Relaxed surfaces of Cr5B3 (I4/mcm)

Miller indices refer to the conventional cell with roughly a = 5.4 Å, c = 9.9 Å. A slab's termination, or an adsorbate's site, needn't be the most stable one. Unless it was free, the lattice is the bulk crystal's, which may come from another functional.

A (213) slab (60 B and 100 Cr atoms), relaxed in RPBE:
160
Lattice="6.3232 0 0 -1.599 23.982 0 0 0 24.1389" pbc="T T F"
Cr -1.377 23.938 7.298
B 0.605 5.789 7.813
B 2.948 17.762 7.819
Cr 2.359 4.594 7.918
B 4.326 7.884 7.871
B 1.179 8.887 7.877
Cr 4.709 16.58 7.921
B 0.345 19.863 7.87
B 3.543 20.825 7.87
Cr 3.957 0.355 8.046
B 3.482 22.535 8.037
Cr 0.081 3.75 8.142
Cr -0.061 12.362 8.084
Cr 2.43 15.717 8.145
Cr 1.534 1.723 8.174
B 5.642 1.693 8.211
Cr 3.116 9.652 8.224
B 1.147 10.573 8.197
Cr 3.894 13.704 8.2
Cr -0.856 21.66 8.18
Cr 4.713 5.759 8.269
Cr 2.311 7.102 8.347
B 1.686 13.683 8.332
Cr 0.732 17.736 8.268
Cr 5.526 9.644 8.405
Cr 4.666 19.062 8.35
Cr 1.558 21.625 8.376
Cr 3.953 3.024 8.623
B 4.362 11.516 8.633
Cr -0.011 15.002 8.64
B 0.376 23.519 8.589
Cr -0.058 7.494 8.913
Cr 2.284 19.475 8.908
Cr 2.35 11.931 9.443
B 1.967 3.356 9.634
B 4.313 15.338 9.631
Cr 4.706 23.938 9.564
B 4.599 1.307 9.773
B 5.144 4.35 9.823
B 0.646 13.29 9.787
B 1.176 16.34 9.827
Cr 0.78 5.262 9.971
Cr 3.947 7.904 9.973
Cr 1.534 9.25 10.016
Cr 3.137 17.244 9.98
Cr -0.02 19.887 9.975
Cr 3.889 21.233 10.005
Cr 2.373 23.207 10.048
Cr 0.006 11.223 10.067
Cr 2.397 1.192 10.202
Cr 3.155 5.195 10.242
Cr 4.739 13.197 10.177
Cr -0.813 17.174 10.246
Cr -0.028 2.529 10.283
B 5.144 6.109 10.307
Cr 2.324 14.538 10.303
B 1.177 18.096 10.309
B 5.704 9.124 10.412
B 1.742 21.109 10.396
B 1.965 7.091 10.604
Cr 3.972 10.452 10.583
B 4.323 19.079 10.599
Cr 0.008 22.443 10.566
Cr 3.963 2.952 11.063
Cr 0.008 14.946 11.079
Cr -0.027 7.44 11.57
B 1.98 10.842 11.556
Cr 2.334 19.431 11.568
B 4.344 22.814 11.574
Cr 1.61 3.38 11.843
B 4.597 8.779 11.802
B 5.133 11.809 11.832
B 0.635 20.769 11.794
B 1.19 23.796 11.83
Cr 4.754 0.734 11.905
Cr 5.488 4.707 11.949
Cr 0.779 12.731 11.904
Cr 3.978 15.374 11.857
Cr 1.529 16.698 11.959
Cr 3.961 6.693 12.069
Cr 0 18.684 12.069
Cr 0.82 0.656 12.235
Cr 2.434 8.68 12.19
Cr 3.168 12.653 12.234
Cr 4.794 20.671 12.18
B 2.789 1.578 12.307
B 3.325 4.608 12.337
Cr -0.011 10.007 12.296
B 5.133 13.573 12.309
B -0.635 16.6 12.344
Cr 2.345 21.995 12.282
B 5.942 2.545 12.583
Cr 1.626 5.947 12.569
B 1.979 14.555 12.565
Cr 3.989 17.938 12.571
Cr 3.959 10.435 13.076
Cr -0.008 22.423 13.06
B -0.366 6.296 13.535
B 2.001 18.29 13.54
Cr 3.95 2.935 13.556
Cr -0.008 14.926 13.573
B 2.218 4.263 13.727
B 4.581 16.26 13.743
B 2.778 7.278 13.832
B -1.177 19.273 13.83
Cr 4 22.83 13.836
Cr 4.767 8.192 13.897
Cr 1.626 10.858 13.856
Cr -0.798 12.195 13.937
Cr 0.813 20.195 13.893
Cr 3.183 0.19 13.962
Cr 1.593 2.164 14.072
Cr 0.065 4.137 14.123
Cr 3.95 14.162 14.091
Cr 2.434 16.136 14.134
Cr 3.975 5.483 14.166
Cr 0.819 8.125 14.168
Cr 0.02 17.482 14.164
Cr 3.186 20.125 14.159
B 2.778 9.037 14.316
B -1.176 21.029 14.312
B 0.953 0.097 14.352
B 3.324 12.08 14.366
B -0.368 10.031 14.505
B 2.01 22.031 14.508
Cr 1.618 13.431 14.575
Cr 5.572 1.456 14.695
Cr 1.657 5.893 15.226
Cr 4.04 17.894 15.231
B 3.56 1.871 15.506
Cr 3.969 10.363 15.516
Cr 0.011 22.367 15.499
B -0.376 13.85 15.55
Cr 2.396 3.743 15.734
Cr 5.611 6.285 15.792
Cr 4.765 15.744 15.762
Cr 1.657 18.307 15.788
B 4.638 23.686 15.807
B 0.452 2.814 15.942
Cr 4.806 3.735 15.915
Cr 3.209 7.628 15.87
B 2.281 11.694 15.928
Cr -0.732 19.633 15.871
Cr 2.429 23.665 15.939
Cr 1.518 9.637 15.996
Cr 0.065 11.664 15.965
Cr 0.856 15.709 15.959
Cr 3.893 21.652 15.994
Cr 1.66 1.025 16.054
Cr 3.965 13.032 16.093
B 2.841 14.834 16.102
Cr 5.563 8.793 16.22
Cr 1.614 20.789 16.218
B 0.42 4.5 16.262
B 3.596 5.503 16.268
B 0.994 7.597 16.325
B 2.781 16.544 16.269
B -0.345 17.506 16.269
B 3.376 19.607 16.32
Cr 1.377 13.431 16.841

A (213) slab with H added as an adsorbate (60 B, 100 Cr and 1 H atoms), relaxed in RPBE with the first 81 atoms held:
161
Lattice="6.3232 0 0 -1.599 23.982 0 0 0 24.1389" pbc="T T F"
Cr -1.377 23.938 6.048
B 0.605 5.789 6.563
B 4.326 7.884 6.621
B 1.179 8.887 6.627
B 2.948 17.762 6.569
B 0.345 19.863 6.62
B 3.543 20.825 6.62
Cr 2.359 4.594 6.668
Cr 4.709 16.58 6.671
Cr 3.957 0.355 6.796
Cr -0.061 12.362 6.834
B 3.482 22.535 6.787
Cr 1.534 1.723 6.924
Cr 0.081 3.75 6.892
B 1.147 10.573 6.947
Cr 3.894 13.704 6.95
Cr 2.43 15.717 6.895
Cr -0.856 21.66 6.93
B 5.642 1.693 6.961
Cr 4.713 5.759 7.019
Cr 3.116 9.652 6.974
Cr 0.732 17.736 7.018
Cr 2.311 7.102 7.097
B 1.686 13.683 7.082
Cr 4.666 19.062 7.1
Cr 1.558 21.625 7.126
Cr 5.526 9.644 7.155
B 0.376 23.519 7.339
Cr 3.953 3.024 7.373
B 4.362 11.516 7.383
Cr -0.011 15.002 7.39
Cr -0.058 7.494 7.663
Cr 2.284 19.475 7.658
Cr 2.35 11.931 8.193
Cr 4.706 23.938 8.314
B 1.967 3.356 8.384
B 4.313 15.338 8.381
B 4.599 1.307 8.523
B 0.646 13.29 8.537
B 5.144 4.35 8.573
B 1.176 16.34 8.577
Cr 0.78 5.262 8.721
Cr 3.947 7.904 8.723
Cr 3.137 17.244 8.73
Cr -0.02 19.887 8.725
Cr 1.534 9.25 8.766
Cr 0.006 11.223 8.817
Cr 3.889 21.233 8.755
Cr 2.373 23.207 8.798
Cr 4.739 13.197 8.927
Cr 2.397 1.192 8.952
Cr -0.028 2.529 9.033
Cr 3.155 5.195 8.992
Cr -0.813 17.174 8.996
B 5.144 6.109 9.057
Cr 2.324 14.538 9.053
B 1.177 18.096 9.059
B 1.742 21.109 9.146
B 5.704 9.124 9.162
Cr 3.972 10.452 9.333
B 4.323 19.079 9.349
Cr 0.008 22.443 9.316
B 1.965 7.091 9.354
Cr 3.963 2.952 9.813
Cr 0.008 14.946 9.829
Cr -0.027 7.44 10.32
B 1.98 10.842 10.306
Cr 2.334 19.431 10.318
B 4.344 22.814 10.324
B 0.635 20.769 10.544
Cr 1.61 3.38 10.593
B 4.597 8.779 10.552
B 5.133 11.809 10.582
Cr 3.978 15.374 10.607
B 1.19 23.796 10.58
Cr 4.754 0.734 10.655
Cr 5.488 4.707 10.699
Cr 0.779 12.731 10.654
Cr 1.529 16.698 10.709
Cr 3.961 6.693 10.819
Cr 0 18.684 10.819
Cr 2.436 8.677 10.94
Cr 4.794 20.671 10.929
Cr 0.82 0.655 10.985
Cr -0.011 10.008 11.047
Cr 3.166 12.652 10.982
Cr 2.344 21.995 11.032
B 2.789 1.578 11.058
B 3.326 4.607 11.088
B 5.133 13.571 11.06
B -0.636 16.6 11.094
B 5.943 2.544 11.332
Cr 1.625 5.946 11.321
B 1.978 14.556 11.314
Cr 3.987 17.938 11.32
Cr 3.957 10.433 11.83
Cr -0.008 22.423 11.811
Cr 3.953 2.936 12.307
B -0.367 6.294 12.283
Cr -0.012 14.925 12.322
B 1.999 18.289 12.29
B 2.219 4.262 12.477
B 4.579 16.26 12.493
B 2.78 7.277 12.586
Cr 4.772 8.194 12.638
Cr 1.628 10.857 12.602
B -1.178 19.272 12.58
Cr 0.813 20.195 12.642
Cr 4.001 22.83 12.584
Cr 3.184 0.188 12.711
Cr -0.806 12.188 12.691
Cr 1.594 2.162 12.822
Cr 3.946 14.16 12.838
Cr 0.065 4.136 12.872
Cr 3.974 5.487 12.918
Cr 0.822 8.122 12.914
Cr 2.432 16.138 12.884
Cr 0.018 17.481 12.914
Cr 3.185 20.123 12.91
B 0.953 0.096 13.102
B 2.775 9.035 13.059
B 3.318 12.082 13.112
B -1.176 21.029 13.061
B -0.364 10.026 13.26
Cr 1.611 13.431 13.32
B 2.011 22.03 13.258
Cr 5.573 1.454 13.445
Cr 1.662 5.889 13.974
Cr 4.039 17.893 13.982
Cr 0.011 22.366 14.249
B 3.562 1.87 14.256
Cr 3.957 10.359 14.28
B -0.382 13.848 14.298
Cr 2.401 3.743 14.486
Cr 5.622 6.28 14.539
Cr 4.762 15.743 14.512
Cr 1.655 18.307 14.539
Cr 3.23 7.635 14.626
Cr -0.733 19.633 14.621
B 4.638 23.685 14.557
B 0.455 2.812 14.692
Cr 4.809 3.731 14.666
Cr 1.498 9.646 14.749
Cr 0.065 11.66 14.72
B 2.275 11.701 14.672
Cr 0.854 15.709 14.706
Cr 3.893 21.651 14.745
Cr 2.43 23.664 14.688
Cr 1.662 1.022 14.804
Cr 3.958 13.039 14.836
B 2.835 14.835 14.849
B 0.424 4.497 15.012
B 3.601 5.505 15.017
Cr 5.59 8.781 14.977
B 2.778 16.544 15.019
B -0.347 17.505 15.02
Cr 1.614 20.788 14.969
B 1.002 7.591 15.066
B 3.375 19.605 15.072
H 3.854 9.115 15.615
Cr 1.366 13.428 15.588

A (213) slab with H added as an adsorbate (60 B, 100 Cr and 1 H atoms), relaxed in RPBE with the first 81 atoms held:
161
Lattice="6.3232 0 0 -1.599 23.982 0 0 0 24.1389" pbc="T T F"
Cr -1.377 23.938 6.048
B 0.605 5.789 6.563
B 4.326 7.884 6.621
B 1.179 8.887 6.627
B 2.948 17.762 6.569
B 0.345 19.863 6.62
B 3.543 20.825 6.62
Cr 2.359 4.594 6.668
Cr 4.709 16.58 6.671
Cr 3.957 0.355 6.796
Cr -0.061 12.362 6.834
B 3.482 22.535 6.787
Cr 1.534 1.723 6.924
Cr 0.081 3.75 6.892
B 1.147 10.573 6.947
Cr 3.894 13.704 6.95
Cr 2.43 15.717 6.895
Cr -0.856 21.66 6.93
B 5.642 1.693 6.961
Cr 4.713 5.759 7.019
Cr 3.116 9.652 6.974
Cr 0.732 17.736 7.018
Cr 2.311 7.102 7.097
B 1.686 13.683 7.082
Cr 4.666 19.062 7.1
Cr 1.558 21.625 7.126
Cr 5.526 9.644 7.155
B 0.376 23.519 7.339
Cr 3.953 3.024 7.373
B 4.362 11.516 7.383
Cr -0.011 15.002 7.39
Cr -0.058 7.494 7.663
Cr 2.284 19.475 7.658
Cr 2.35 11.931 8.193
Cr 4.706 23.938 8.314
B 1.967 3.356 8.384
B 4.313 15.338 8.381
B 4.599 1.307 8.523
B 0.646 13.29 8.537
B 5.144 4.35 8.573
B 1.176 16.34 8.577
Cr 0.78 5.262 8.721
Cr 3.947 7.904 8.723
Cr 3.137 17.244 8.73
Cr -0.02 19.887 8.725
Cr 1.534 9.25 8.766
Cr 0.006 11.223 8.817
Cr 3.889 21.233 8.755
Cr 2.373 23.207 8.798
Cr 4.739 13.197 8.927
Cr 2.397 1.192 8.952
Cr -0.028 2.529 9.033
Cr 3.155 5.195 8.992
Cr -0.813 17.174 8.996
B 5.144 6.109 9.057
Cr 2.324 14.538 9.053
B 1.177 18.096 9.059
B 1.742 21.109 9.146
B 5.704 9.124 9.162
Cr 3.972 10.452 9.333
B 4.323 19.079 9.349
Cr 0.008 22.443 9.316
B 1.965 7.091 9.354
Cr 3.963 2.952 9.813
Cr 0.008 14.946 9.829
Cr -0.027 7.44 10.32
B 1.98 10.842 10.306
Cr 2.334 19.431 10.318
B 4.344 22.814 10.324
B 0.635 20.769 10.544
Cr 1.61 3.38 10.593
B 4.597 8.779 10.552
B 5.133 11.809 10.582
Cr 3.978 15.374 10.607
B 1.19 23.796 10.58
Cr 4.754 0.734 10.655
Cr 5.488 4.707 10.699
Cr 0.779 12.731 10.654
Cr 1.529 16.698 10.709
Cr 3.961 6.693 10.819
Cr 0 18.684 10.819
Cr 2.434 8.68 10.94
Cr 4.794 20.671 10.929
Cr 0.82 0.655 10.986
Cr -0.013 10.007 11.044
Cr 3.167 12.65 10.988
Cr 2.345 21.994 11.032
B 2.789 1.577 11.058
B 3.325 4.608 11.086
B 5.134 13.572 11.061
B -0.635 16.6 11.094
B 5.943 2.545 11.333
Cr 1.624 5.949 11.319
B 1.981 14.555 11.317
Cr 3.989 17.937 11.319
Cr 3.957 10.435 11.823
Cr -0.008 22.422 11.812
Cr 3.951 2.936 12.307
B -0.367 6.297 12.285
Cr -0.006 14.923 12.325
B 2 18.289 12.289
B 2.218 4.264 12.476
B 4.581 16.26 12.491
B 2.781 7.279 12.581
Cr 4.774 8.199 12.649
Cr 1.624 10.858 12.608
B -1.177 19.271 12.579
Cr 0.814 20.194 12.643
Cr 4.001 22.829 12.585
Cr 3.183 0.189 12.712
Cr -0.804 12.195 12.686
Cr 1.593 2.164 12.823
Cr 3.942 14.164 12.834
Cr 0.065 4.137 12.872
Cr 3.975 5.483 12.914
Cr 0.821 8.128 12.918
Cr 2.432 16.139 12.885
Cr 0.021 17.48 12.914
Cr 3.185 20.124 12.91
B 0.953 0.096 13.102
B 2.78 9.037 13.063
B 3.323 12.08 13.114
B -1.176 21.028 13.062
B -0.365 10.051 13.269
Cr 1.615 13.433 13.331
B 2.01 22.03 13.259
Cr 5.572 1.455 13.445
Cr 1.656 5.894 13.975
Cr 4.037 17.892 13.976
Cr 0.011 22.366 14.249
B 3.56 1.871 14.256
Cr 3.967 10.361 14.258
B -0.381 13.841 14.276
Cr 2.396 3.743 14.483
Cr 5.611 6.282 14.542
Cr 4.761 15.74 14.504
Cr 1.657 18.304 14.537
Cr 3.21 7.626 14.619
Cr -0.732 19.63 14.621
B 4.637 23.685 14.557
B 0.452 2.813 14.692
Cr 4.806 3.734 14.665
Cr 1.512 9.639 14.739
B 2.297 11.694 14.671
Cr 0.857 15.7 14.706
Cr 3.893 21.65 14.745
Cr 2.43 23.665 14.689
Cr 1.661 1.023 14.805
Cr 0.099 11.657 14.785
Cr 3.956 13.036 14.835
B 2.832 14.831 14.862
B 0.42 4.499 15.012
B 3.595 5.503 15.018
Cr 5.547 8.777 14.968
B 2.783 16.54 15.018
B -0.346 17.496 15.015
Cr 1.615 20.787 14.969
B 0.994 7.597 15.073
B 3.376 19.603 15.07
Cr 1.347 13.393 15.625
H 0.254 12.263 16.444

A (213) slab with N added as an adsorbate (60 B, 100 Cr and 1 N atoms), relaxed in RPBE with the first 81 atoms held:
161
Lattice="6.3232 0 0 -1.599 23.982 0 0 0 24.1389" pbc="T T F"
Cr -1.377 23.938 6.048
B 0.605 5.789 6.563
B 4.326 7.884 6.621
B 1.179 8.887 6.627
B 2.948 17.762 6.569
B 0.345 19.863 6.62
B 3.543 20.825 6.62
Cr 2.359 4.594 6.668
Cr 4.709 16.58 6.671
Cr 3.957 0.355 6.796
Cr -0.061 12.362 6.834
B 3.482 22.535 6.787
Cr 1.534 1.723 6.924
Cr 0.081 3.75 6.892
B 1.147 10.573 6.947
Cr 3.894 13.704 6.95
Cr 2.43 15.717 6.895
Cr -0.856 21.66 6.93
B 5.642 1.693 6.961
Cr 4.713 5.759 7.019
Cr 3.116 9.652 6.974
Cr 0.732 17.736 7.018
Cr 2.311 7.102 7.097
B 1.686 13.683 7.082
Cr 4.666 19.062 7.1
Cr 1.558 21.625 7.126
Cr 5.526 9.644 7.155
B 0.376 23.519 7.339
Cr 3.953 3.024 7.373
B 4.362 11.516 7.383
Cr -0.011 15.002 7.39
Cr -0.058 7.494 7.663
Cr 2.284 19.475 7.658
Cr 2.35 11.931 8.193
Cr 4.706 23.938 8.314
B 1.967 3.356 8.384
B 4.313 15.338 8.381
B 4.599 1.307 8.523
B 0.646 13.29 8.537
B 5.144 4.35 8.573
B 1.176 16.34 8.577
Cr 0.78 5.262 8.721
Cr 3.947 7.904 8.723
Cr 3.137 17.244 8.73
Cr -0.02 19.887 8.725
Cr 1.534 9.25 8.766
Cr 0.006 11.223 8.817
Cr 3.889 21.233 8.755
Cr 2.373 23.207 8.798
Cr 4.739 13.197 8.927
Cr 2.397 1.192 8.952
Cr -0.028 2.529 9.033
Cr 3.155 5.195 8.992
Cr -0.813 17.174 8.996
B 5.144 6.109 9.057
Cr 2.324 14.538 9.053
B 1.177 18.096 9.059
B 1.742 21.109 9.146
B 5.704 9.124 9.162
Cr 3.972 10.452 9.333
B 4.323 19.079 9.349
Cr 0.008 22.443 9.316
B 1.965 7.091 9.354
Cr 3.963 2.952 9.813
Cr 0.008 14.946 9.829
Cr -0.027 7.44 10.32
B 1.98 10.842 10.306
Cr 2.334 19.431 10.318
B 4.344 22.814 10.324
B 0.635 20.769 10.544
Cr 1.61 3.38 10.593
B 4.597 8.779 10.552
B 5.133 11.809 10.582
Cr 3.978 15.374 10.607
B 1.19 23.796 10.58
Cr 4.754 0.734 10.655
Cr 5.488 4.707 10.699
Cr 0.779 12.731 10.654
Cr 1.529 16.698 10.709
Cr 3.961 6.693 10.819
Cr 0 18.684 10.819
Cr 2.434 8.679 10.941
Cr 4.791 20.671 10.922
Cr 0.82 0.653 10.992
Cr -0.012 10.007 11.047
Cr 3.167 12.652 10.986
Cr 2.344 21.993 11.027
B 2.788 1.58 11.051
B 3.325 4.61 11.083
B 5.133 13.573 11.061
B -0.636 16.601 11.095
B 5.946 2.548 11.324
Cr 1.625 5.948 11.318
B 1.979 14.556 11.317
Cr 3.984 17.937 11.319
Cr 3.96 10.434 11.83
Cr 0.002 22.424 11.817
Cr 3.955 2.936 12.303
B -0.367 6.291 12.287
Cr -0.009 14.928 12.325
B 1.994 18.298 12.29
B 2.217 4.268 12.472
B 4.58 16.262 12.494
B 2.778 7.272 12.584
Cr 4.767 8.188 12.649
Cr 1.627 10.856 12.608
B -1.185 19.274 12.572
Cr 4.005 22.833 12.576
Cr 3.176 0.201 12.685
Cr -0.798 12.194 12.69
Cr 0.798 20.211 12.657
Cr 1.599 2.176 12.811
Cr 3.949 14.164 12.844
Cr 0.058 4.128 12.876
Cr 3.977 5.476 12.918
Cr 0.819 8.118 12.921
Cr 2.431 16.144 12.886
Cr 0.018 17.487 12.913
Cr 3.181 20.125 12.912
B -1.187 21.029 13.046
B 0.959 0.104 13.113
B 2.778 9.032 13.069
B 3.322 12.08 13.119
B 2.008 22.027 13.239
B -0.368 10.027 13.257
Cr 1.615 13.434 13.329
Cr 5.601 1.458 13.423
Cr 1.656 5.878 13.979
Cr 4.04 17.899 13.98
B 3.554 1.841 14.2
Cr 3.967 10.361 14.267
B -0.379 13.855 14.303
Cr -0.027 22.395 14.306
Cr 2.393 3.717 14.467
Cr 5.617 6.267 14.547
Cr 4.762 15.755 14.516
Cr 1.659 18.348 14.536
B 4.572 23.705 14.508
Cr 3.209 7.615 14.621
Cr -0.739 19.646 14.613
B 0.465 2.777 14.708
Cr 4.807 3.707 14.658
Cr 1.517 9.632 14.748
Cr 0.063 11.662 14.714
B 2.279 11.694 14.679
Cr 0.855 15.717 14.711
Cr 3.897 21.656 14.728
Cr 3.961 13.039 14.844
Cr 2.42 23.592 14.754
Cr 1.715 0.912 14.883
B 2.839 14.844 14.858
B 0.422 4.467 15.015
B 3.595 5.481 15.014
Cr 5.561 8.784 14.97
B 2.774 16.557 15.018
B -0.342 17.521 15.017
Cr 1.64 20.802 15.016
B 0.993 7.589 15.077
B 3.379 19.613 15.072
Cr 1.376 13.436 15.59
N 0.901 23.329 15.691

A (213) slab with N added as an adsorbate (60 B, 100 Cr and 1 N atoms), relaxed in RPBE with the first 81 atoms held:
161
Lattice="6.3232 0 0 -1.599 23.982 0 0 0 24.1389" pbc="T T F"
Cr -1.377 23.938 6.048
B 0.605 5.789 6.563
B 4.326 7.884 6.621
B 1.179 8.887 6.627
B 2.948 17.762 6.569
B 0.345 19.863 6.62
B 3.543 20.825 6.62
Cr 2.359 4.594 6.668
Cr 4.709 16.58 6.671
Cr 3.957 0.355 6.796
Cr -0.061 12.362 6.834
B 3.482 22.535 6.787
Cr 1.534 1.723 6.924
Cr 0.081 3.75 6.892
B 1.147 10.573 6.947
Cr 3.894 13.704 6.95
Cr 2.43 15.717 6.895
Cr -0.856 21.66 6.93
B 5.642 1.693 6.961
Cr 4.713 5.759 7.019
Cr 3.116 9.652 6.974
Cr 0.732 17.736 7.018
Cr 2.311 7.102 7.097
B 1.686 13.683 7.082
Cr 4.666 19.062 7.1
Cr 1.558 21.625 7.126
Cr 5.526 9.644 7.155
B 0.376 23.519 7.339
Cr 3.953 3.024 7.373
B 4.362 11.516 7.383
Cr -0.011 15.002 7.39
Cr -0.058 7.494 7.663
Cr 2.284 19.475 7.658
Cr 2.35 11.931 8.193
Cr 4.706 23.938 8.314
B 1.967 3.356 8.384
B 4.313 15.338 8.381
B 4.599 1.307 8.523
B 0.646 13.29 8.537
B 5.144 4.35 8.573
B 1.176 16.34 8.577
Cr 0.78 5.262 8.721
Cr 3.947 7.904 8.723
Cr 3.137 17.244 8.73
Cr -0.02 19.887 8.725
Cr 1.534 9.25 8.766
Cr 0.006 11.223 8.817
Cr 3.889 21.233 8.755
Cr 2.373 23.207 8.798
Cr 4.739 13.197 8.927
Cr 2.397 1.192 8.952
Cr -0.028 2.529 9.033
Cr 3.155 5.195 8.992
Cr -0.813 17.174 8.996
B 5.144 6.109 9.057
Cr 2.324 14.538 9.053
B 1.177 18.096 9.059
B 1.742 21.109 9.146
B 5.704 9.124 9.162
Cr 3.972 10.452 9.333
B 4.323 19.079 9.349
Cr 0.008 22.443 9.316
B 1.965 7.091 9.354
Cr 3.963 2.952 9.813
Cr 0.008 14.946 9.829
Cr -0.027 7.44 10.32
B 1.98 10.842 10.306
Cr 2.334 19.431 10.318
B 4.344 22.814 10.324
B 0.635 20.769 10.544
Cr 1.61 3.38 10.593
B 4.597 8.779 10.552
B 5.133 11.809 10.582
Cr 3.978 15.374 10.607
B 1.19 23.796 10.58
Cr 4.754 0.734 10.655
Cr 5.488 4.707 10.699
Cr 0.779 12.731 10.654
Cr 1.529 16.698 10.709
Cr 3.961 6.693 10.819
Cr 0 18.684 10.819
Cr 2.434 8.681 10.939
Cr 4.796 20.667 10.931
Cr 0.816 0.658 10.97
Cr -0.012 10.007 11.046
Cr 3.166 12.65 10.983
Cr 2.343 21.989 11.047
B 2.79 1.578 11.057
B 3.325 4.609 11.085
B 5.132 13.571 11.057
B -0.635 16.598 11.09
B 5.943 2.549 11.33
Cr 1.624 5.95 11.318
B 1.977 14.552 11.312
Cr 3.985 17.936 11.318
Cr 3.96 10.434 11.826
Cr 0.01 22.423 11.827
Cr 3.952 2.94 12.305
B -0.367 6.297 12.284
Cr -0.01 14.921 12.322
B 2.006 18.294 12.294
B 2.219 4.268 12.475
B 4.579 16.254 12.486
B 2.778 7.28 12.581
Cr 4.768 8.193 12.645
Cr 1.626 10.856 12.605
B -1.177 19.268 12.581
Cr 0.813 20.192 12.65
Cr 4.005 22.818 12.61
Cr 3.198 0.197 12.71
Cr -0.8 12.194 12.686
Cr 1.595 2.175 12.81
Cr 3.944 14.158 12.836
Cr 0.066 4.142 12.87
Cr 3.975 5.485 12.915
Cr 0.819 8.125 12.919
Cr 2.428 16.132 12.882
Cr 0.015 17.475 12.91
Cr 3.191 20.136 12.947
B -1.185 21.03 13.042
B 0.945 0.127 13.065
B 2.778 9.038 13.065
B 3.321 12.078 13.115
B -0.369 10.03 13.254
Cr 1.614 13.426 13.322
B 2.008 22.016 13.302
Cr 5.569 1.466 13.438
Cr 4.017 17.874 13.949
Cr 1.659 5.898 13.974
B 3.575 1.871 14.269
Cr 3.968 10.364 14.266
B -0.382 13.844 14.299
Cr 0.025 22.472 14.262
Cr 2.398 3.746 14.483
Cr 5.612 6.289 14.542
Cr 4.75 15.734 14.504
Cr 1.651 18.314 14.525
B 4.628 23.712 14.521
Cr 3.21 7.63 14.619
B 0.452 2.823 14.689
Cr 4.807 3.744 14.664
Cr 1.518 9.637 14.748
Cr 0.063 11.661 14.714
B 2.278 11.694 14.677
Cr 0.851 15.695 14.706
Cr -0.724 19.585 14.662
Cr 2.453 23.646 14.677
Cr 1.671 1.045 14.773
Cr 3.962 13.029 14.842
B 2.832 14.827 14.855
Cr 4.121 21.607 14.903
B 0.421 4.506 15.009
B 3.596 5.509 15.018
Cr 5.563 8.794 14.972
B 2.769 16.538 15.014
B -0.362 17.476 15.005
B 3.361 19.601 15.049
B 0.995 7.598 15.077
Cr 1.594 20.768 15.05
Cr 1.37 13.427 15.593
N -0.283 21.164 15.579

A (102) slab (30 B and 50 Cr atoms), relaxed in RPBE:
80
Lattice="5.4656 0 0 0 14.8216 0 0 0 22.5513" pbc="T T F"
B 2.006 3.832 7.117
B 3.46 11.242 7.117
Cr 1.71 1.655 7.308
Cr 3.755 9.065 7.308
Cr 5.432 3.474 7.635
Cr 1.025 5.677 7.593
Cr 0.033 10.885 7.635
Cr 4.441 13.088 7.593
B 3.354 2.927 7.688
B 2.728 7.137 7.701
B 2.111 10.337 7.688
B 2.737 14.548 7.701
Cr 4.436 1.084 7.81
Cr 1.03 8.494 7.81
Cr 3.556 5.054 8.098
Cr 1.909 12.465 8.098
B 0.576 1.84 8.996
Cr 4.532 7.067 8.95
B 4.89 9.25 8.996
Cr 0.933 14.478 8.95
Cr 1.763 3.675 9.29
Cr 3.703 11.086 9.29
Cr 2.712 1.372 9.39
B 5.426 5.05 9.423
Cr 2.754 8.782 9.39
B 0.04 12.461 9.423
Cr 1.769 6.432 9.584
Cr 3.697 13.842 9.584
B 4.803 0.891 9.869
Cr 4.48 3.051 9.859
B 0.663 8.301 9.869
Cr 0.985 10.462 9.859
Cr 3.645 5.074 10.826
B 3.384 7.237 10.824
Cr 1.821 12.485 10.826
B 2.081 14.648 10.824
Cr 0.904 1.675 11.137
Cr 4.561 9.086 11.137
B 2.696 3.054 11.276
Cr 0 6.76 11.276
B 2.77 10.465 11.276
Cr 0 14.17 11.276
Cr 0.904 4.433 11.414
Cr 4.561 11.844 11.414
Cr 3.645 1.034 11.725
B 2.081 6.282 11.727
Cr 1.821 8.445 11.725
B 3.384 13.693 11.727
Cr 4.48 3.057 12.692
B 4.803 5.218 12.682
Cr 0.985 10.468 12.692
B 0.663 12.629 12.682
Cr 3.697 7.088 12.967
Cr 1.769 14.498 12.967
B 5.426 1.058 13.129
B 0.04 8.469 13.129
Cr 2.712 4.737 13.161
Cr 2.754 12.148 13.161
Cr 1.763 2.433 13.262
Cr 3.703 9.844 13.262
B 0.576 4.269 13.556
Cr 0.933 6.452 13.601
B 4.89 11.68 13.556
Cr 4.532 13.863 13.601
Cr 3.556 1.055 14.453
Cr 1.909 8.465 14.453
Cr 4.436 5.025 14.741
Cr 1.03 12.436 14.741
Cr 5.432 2.634 14.917
B 3.354 3.182 14.863
B 2.737 6.382 14.85
Cr 0.033 10.045 14.917
B 2.111 10.593 14.863
B 2.728 13.793 14.85
Cr 1.025 0.431 14.958
Cr 4.441 7.842 14.958
Cr 1.71 4.454 15.243
Cr 3.755 11.865 15.243
B 2.006 2.277 15.434
B 3.46 9.688 15.434
